Relaxed structures: Pnma Li3PO4(100) on P-3m1 CaMg2Bi2(10-11)

3 cells of Li3PO4(100) on 2 of CaMg2Bi2(10-11), with [001] along [1-210]; the film is strained by −2.9% and −4.6% in the plane and +3.2% along its normal. The learned potential PET-MAD placed the film on the substrate, for up to three pairs of terminations. DFT then relaxed up to 6 Å on each side of the interface, with the rest of the substrate held and the rest of the film rigid, and the same atoms of each slab alone.

The interface (28 Bi, 14 Ca, 72 Li, 28 Mg, 96 O and 24 P atoms), relaxed in r2SCAN+rVV10:
262
Lattice="4.7341 0 0 0 17.3598 0 0 0 60.48" pbc="T T F"
Mg 4.728 2.019 7.774
Mg 2.361 10.699 7.774
Bi 2.361 3.544 8.078
Bi 4.728 12.224 8.078
Ca 4.73 5.809 8.637
Ca 2.363 14.489 8.637
Bi 2.362 8.034 8.713
Bi 4.729 16.714 8.713
Mg 2.362 0.822 9.585
Mg 4.729 9.502 9.585
Mg 2.368 3.849 11.003
Mg 0.001 12.529 11.003
Bi 4.733 5.39 11.818
Bi 2.366 14.07 11.818
Ca 2.368 7.703 12.061
Ca 0.001 16.383 12.061
Bi 2.367 1.271 12.47
Bi 0 9.951 12.47
Mg 0 2.792 13.205
Mg 2.367 11.472 13.205
Mg 0 5.819 14.684
Mg 2.367 14.499 14.684
Bi 2.367 7.34 15.42
Bi 0 16.02 15.42
Ca 2.367 0.934 15.751
Ca 0 9.614 15.751
Bi 0 3.208 16.083
Bi 2.367 11.888 16.083
Mg 2.367 4.729 16.819
Mg 0 13.409 16.819
Mg 2.367 7.755 18.298
Mg 0 16.435 18.298
Bi 2.367 0.596 19.033
Bi 0 9.276 19.033
Ca 0 2.87 19.365
Ca 2.367 11.55 19.365
Bi 2.367 5.144 19.697
Bi 0 13.824 19.697
Mg 0 6.665 20.432
Mg 2.367 15.345 20.432
Mg 2.367 1.012 21.911
Mg 0 9.692 21.911
Bi 0 2.533 22.647
Bi 2.367 11.213 22.647
Ca 2.367 4.807 22.979
Ca 0 13.487 22.979
Bi 0 7.081 23.311
Bi 2.367 15.761 23.311
Mg 2.367 8.602 24.046
Mg 0 17.282 24.046
Mg 0 2.949 25.525
Mg 2.367 11.628 25.525
Bi 2.367 4.469 26.261
Bi 0 13.149 26.261
Ca 2.329 15.412 26.613
Ca 0.05 6.754 26.688
Bi 4.634 0.331 26.877
Bi 2.469 9.014 27.001
Mg 2.241 1.875 27.596
Mg 0.124 10.545 27.704
Mg 2.331 4.99 29.106
Mg 0.11 13.702 29.078
Ca 4.443 0.086 30.026
Bi 2.333 15.174 29.98
Bi 0.089 6.362 30.115
Bi 1.903 2.28 30.426
Ca 2.827 8.735 30.563
Bi 0.503 11.039 30.571
Mg 4.207 3.735 31.233
Mg 2.911 12.597 31.17
Li 1.204 6.506 33.034
O 3.073 9.235 33.011
Li 1.154 9.573 33.126
Li 1.368 15.289 33.115
Li 1.598 0.834 33.158
O 3.598 3.546 33.214
Li 1.649 3.662 33.249
O 3.093 6.756 33.161
Li 1.166 12.277 33.248
O 3.125 12.644 33.192
O 3.499 1.011 33.294
O 3.26 15.145 33.309
O 0.416 8.038 33.828
P 3.603 8.023 33.833
P 3.993 2.256 34.02
O 0.51 13.799 33.96
P 3.703 13.869 33.988
O 0.794 2.247 34.066
Li 3.178 10.887 34.094
Li 3.298 5.205 34.165
Li 3.316 16.748 34.198
O 1.337 5.122 34.438
O 1.331 16.744 34.434
O 1.255 10.891 34.463
O 3.161 8.116 35.31
O 3.418 2.341 35.446
O 3.242 13.784 35.452
Li 1.226 8.057 35.576
Li 1.286 13.822 35.697
Li 1.456 2.284 35.776
P 0.827 5.178 35.89
O 4.023 5.208 35.883
P 0.733 10.911 35.909
O 3.931 10.926 35.857
P 0.841 16.738 35.892
O 4.037 16.741 35.917
O 1.307 6.447 36.62
O 1.315 15.477 36.645
O 1.351 0.62 36.657
Li 3.282 0.861 36.724
Li 3.264 3.75 36.738
O 1.316 3.945 36.678
Li 3.221 6.698 36.679
Li 3.155 9.454 36.699
O 1.21 9.656 36.659
O 1.233 12.16 36.658
Li 3.175 12.385 36.732
Li 3.236 15.254 36.717
Li 0.85 0.802 38.512
Li 0.849 3.731 38.514
Li 0.85 6.589 38.512
Li 0.849 9.517 38.514
Li 0.85 12.376 38.512
Li 0.849 15.304 38.514
O 3.657 1.016 38.587
O 3.653 3.521 38.587
O 3.657 6.802 38.587
O 3.653 9.307 38.587
O 3.657 12.589 38.587
O 3.653 15.094 38.587
O 1.636 2.266 39.347
P 3.171 2.268 39.343
O 1.636 8.052 39.347
P 3.171 8.054 39.343
O 1.636 13.839 39.347
P 3.171 13.841 39.343
Li 3.693 5.162 39.539
Li 3.693 10.948 39.539
Li 3.693 16.735 39.539
O 0.901 5.16 39.813
O 0.901 10.946 39.813
O 0.901 16.733 39.813
O 3.673 2.268 40.793
O 3.673 8.055 40.793
O 3.673 13.841 40.793
Li 0.881 2.267 41.067
Li 0.881 8.053 41.067
Li 0.881 13.84 41.067
P 1.403 5.16 41.262
O 2.938 5.162 41.259
P 1.403 10.947 41.262
O 2.938 10.949 41.259
P 1.403 16.733 41.262
O 2.938 16.735 41.259
O 0.917 0.625 42.019
O 0.921 3.906 42.019
O 0.917 6.412 42.019
O 0.921 9.693 42.019
O 0.917 12.199 42.019
O 0.921 15.48 42.019
Li 3.724 0.839 42.094
Li 3.725 3.697 42.092
Li 3.724 6.625 42.094
Li 3.725 9.484 42.092
Li 3.724 12.412 42.094
Li 3.725 15.27 42.092
Li 1.358 0.801 43.881
Li 1.358 3.734 43.884
Li 1.358 6.588 43.881
Li 1.358 9.521 43.884
Li 1.358 12.375 43.881
Li 1.358 15.307 43.884
O 3.287 1.015 43.955
O 3.286 3.52 43.956
O 3.287 6.801 43.955
O 3.286 9.307 43.956
O 3.287 12.588 43.955
O 3.286 15.093 43.956
O 0.572 2.267 44.716
P 3.771 2.267 44.713
O 0.572 8.054 44.716
P 3.771 8.054 44.713
O 0.572 13.841 44.716
P 3.771 13.841 44.713
Li 3.249 5.162 44.908
Li 3.249 10.948 44.908
Li 3.249 16.735 44.908
O 1.306 5.161 45.182
O 1.306 10.947 45.182
O 1.306 16.734 45.182
O 3.269 2.267 46.162
O 3.269 8.053 46.162
O 3.269 13.84 46.162
Li 1.327 2.268 46.436
Li 1.327 8.055 46.436
Li 1.327 13.842 46.436
P 0.804 5.161 46.632
O 4.003 5.16 46.628
P 0.804 10.947 46.632
O 4.003 10.947 46.628
P 0.804 16.734 46.632
O 4.003 16.733 46.628
O 1.288 0.628 47.387
O 1.289 3.909 47.389
O 1.288 6.414 47.387
O 1.289 9.695 47.389
O 1.288 12.201 47.387
O 1.289 15.482 47.389
Li 3.217 0.838 47.463
Li 3.217 3.696 47.461
Li 3.217 6.624 47.463
Li 3.217 9.483 47.461
Li 3.217 12.411 47.463
Li 3.217 15.27 47.461
Li 0.857 0.784 49.252
O 3.663 1.016 49.303
O 3.659 3.519 49.302
Li 0.855 3.746 49.252
Li 0.857 6.571 49.252
O 3.663 6.802 49.303
O 3.659 9.306 49.302
Li 0.855 9.533 49.252
Li 0.857 12.357 49.252
O 3.663 12.589 49.303
O 3.659 15.093 49.302
Li 0.855 15.319 49.252
P 3.168 2.267 50.048
P 3.168 8.054 50.048
P 3.168 13.84 50.048
O 1.635 2.265 50.061
O 1.635 8.051 50.061
O 1.635 13.838 50.061
Li 3.69 5.16 50.266
Li 3.69 10.947 50.266
Li 3.69 16.734 50.266
O 0.918 5.158 50.552
O 0.918 10.944 50.552
O 0.918 16.731 50.552
O 3.678 2.269 51.503
O 3.678 8.056 51.503
O 3.678 13.842 51.503
Li 0.936 2.267 51.806
Li 0.936 8.054 51.806
Li 0.936 13.841 51.806
P 1.398 5.16 52.027
O 2.947 5.162 52.012
P 1.398 10.947 52.027
O 2.947 10.949 52.012
P 1.398 16.733 52.027
O 2.947 16.735 52.012
O 0.921 0.638 52.749
Li 3.794 0.827 52.675
Li 3.796 3.709 52.673
O 0.921 6.425 52.749
Li 3.794 6.614 52.675
Li 3.796 9.495 52.673
O 0.921 12.211 52.749
Li 3.794 12.4 52.675
Li 3.796 15.282 52.673
O 0.925 3.895 52.751
O 0.925 9.682 52.751
O 0.925 15.468 52.751

The strained slab of Pnma Li3PO4(100) alone (72 Li, 96 O and 24 P atoms), relaxed in r2SCAN+rVV10:
192
Lattice="4.7341 0 0 0 17.3598 0 0 0 33.6" pbc="T T F"
O 3.295 1.018 7.021
O 3.295 3.545 7.021
O 3.295 6.805 7.021
O 3.294 9.331 7.02
O 3.295 12.591 7.021
O 3.294 15.118 7.021
Li 1.439 0.823 7.085
Li 1.439 3.739 7.084
Li 1.439 6.61 7.084
Li 1.439 9.526 7.083
Li 1.439 12.396 7.084
Li 1.439 15.313 7.084
P 3.775 2.281 7.742
P 3.775 8.068 7.742
P 3.775 13.854 7.742
O 0.593 2.281 7.752
O 0.593 8.068 7.752
O 0.593 13.855 7.752
Li 3.328 5.175 7.962
Li 3.328 10.961 7.962
Li 3.328 16.748 7.962
O 1.317 5.175 8.268
O 1.317 10.961 8.268
O 1.317 16.748 8.268
O 3.302 2.281 9.22
O 3.302 8.068 9.22
O 3.302 13.854 9.22
Li 1.334 2.281 9.501
Li 1.334 8.068 9.501
Li 1.334 13.854 9.501
P 0.814 5.175 9.726
O 4.013 5.175 9.716
P 0.814 10.961 9.726
O 4.013 10.961 9.716
P 0.814 16.748 9.726
O 4.013 16.748 9.716
O 1.309 0.64 10.472
Li 3.241 0.872 10.526
Li 3.241 3.691 10.525
O 1.308 3.922 10.472
O 1.309 6.427 10.472
Li 3.241 6.658 10.526
Li 3.241 9.478 10.525
O 1.308 9.708 10.472
O 1.309 12.213 10.472
Li 3.241 12.445 10.526
Li 3.241 15.264 10.525
O 1.308 15.495 10.472
Li 0.865 0.818 12.325
Li 0.864 3.746 12.326
Li 0.865 6.604 12.325
Li 0.864 9.533 12.326
Li 0.865 12.391 12.325
Li 0.864 15.319 12.326
O 3.672 1.031 12.399
O 3.668 3.536 12.399
O 3.672 6.817 12.399
O 3.668 9.323 12.399
O 3.672 12.604 12.399
O 3.668 15.109 12.399
O 1.651 2.281 13.16
P 3.186 2.283 13.156
O 1.651 8.067 13.16
P 3.186 8.069 13.156
O 1.651 13.854 13.16
P 3.186 13.856 13.156
Li 3.708 5.177 13.352
Li 3.708 10.963 13.352
Li 3.708 16.75 13.352
O 0.916 5.175 13.625
O 0.916 10.962 13.625
O 0.916 16.748 13.625
O 3.688 2.283 14.605
O 3.688 8.07 14.605
O 3.688 13.856 14.605
Li 0.896 2.282 14.879
Li 0.896 8.069 14.879
Li 0.896 13.855 14.879
P 1.418 5.175 15.075
O 2.953 5.177 15.071
P 1.418 10.962 15.075
O 2.953 10.964 15.071
P 1.418 16.749 15.075
O 2.953 16.75 15.071
O 0.932 0.641 15.832
O 0.936 3.922 15.832
O 0.932 6.427 15.832
O 0.936 9.708 15.832
O 0.932 12.214 15.832
O 0.936 15.495 15.832
Li 3.739 0.854 15.906
Li 3.74 3.712 15.904
Li 3.739 6.641 15.906
Li 3.74 9.499 15.904
Li 3.739 12.427 15.906
Li 3.74 15.286 15.904
Li 1.373 0.817 17.693
Li 1.373 3.749 17.696
Li 1.373 6.603 17.693
Li 1.373 9.536 17.696
Li 1.373 12.39 17.693
Li 1.373 15.322 17.696
O 3.302 1.03 17.768
O 3.301 3.535 17.769
O 3.302 6.817 17.768
O 3.301 9.322 17.769
O 3.302 12.603 17.768
O 3.301 15.108 17.769
O 0.587 2.283 18.528
P 3.786 2.283 18.525
O 0.587 8.069 18.528
P 3.786 8.069 18.525
O 0.587 13.856 18.528
P 3.786 13.856 18.525
Li 3.264 5.177 18.721
Li 3.264 10.963 18.721
Li 3.264 16.75 18.721
O 1.321 5.176 18.995
O 1.321 10.963 18.995
O 1.321 16.749 18.995
O 3.284 2.282 19.975
O 3.284 8.069 19.975
O 3.284 13.855 19.975
Li 1.341 2.284 20.248
Li 1.341 8.07 20.248
Li 1.341 13.857 20.248
P 0.819 5.176 20.445
O 4.018 5.176 20.441
P 0.819 10.963 20.445
O 4.018 10.962 20.441
P 0.819 16.749 20.445
O 4.018 16.749 20.441
O 1.303 0.643 21.2
O 1.304 3.924 21.202
O 1.303 6.429 21.2
O 1.304 9.711 21.202
O 1.303 12.216 21.2
O 1.304 15.497 21.202
Li 3.232 0.853 21.276
Li 3.232 3.712 21.273
Li 3.232 6.64 21.276
Li 3.232 9.498 21.273
Li 3.232 12.426 21.276
Li 3.232 15.285 21.273
Li 0.872 0.799 23.064
O 3.678 1.031 23.115
O 3.674 3.534 23.115
Li 0.87 3.761 23.065
Li 0.872 6.586 23.064
O 3.678 6.818 23.115
O 3.674 9.321 23.115
Li 0.87 9.548 23.065
Li 0.872 12.373 23.064
O 3.678 12.604 23.115
O 3.674 15.108 23.115
Li 0.87 15.334 23.065
O 1.65 2.28 23.874
P 3.183 2.282 23.861
O 1.65 8.067 23.874
P 3.183 8.069 23.861
O 1.65 13.853 23.874
P 3.183 13.856 23.861
Li 3.704 5.176 24.079
Li 3.704 10.962 24.079
Li 3.704 16.749 24.079
O 0.933 5.173 24.365
O 0.933 10.96 24.365
O 0.933 16.746 24.365
O 3.693 2.284 25.315
O 3.693 8.071 25.315
O 3.693 13.857 25.315
Li 0.951 2.283 25.618
Li 0.951 8.069 25.618
Li 0.951 13.856 25.618
P 1.413 5.175 25.839
O 2.962 5.177 25.824
P 1.413 10.962 25.839
O 2.962 10.964 25.824
P 1.413 16.748 25.839
O 2.962 16.75 25.824
Li 3.809 0.842 26.487
Li 3.811 3.724 26.485
Li 3.809 6.629 26.487
Li 3.811 9.511 26.485
Li 3.809 12.415 26.487
Li 3.811 15.297 26.485
O 0.936 0.653 26.562
O 0.94 3.91 26.564
O 0.936 6.44 26.562
O 0.94 9.697 26.564
O 0.936 12.226 26.562
O 0.94 15.484 26.564
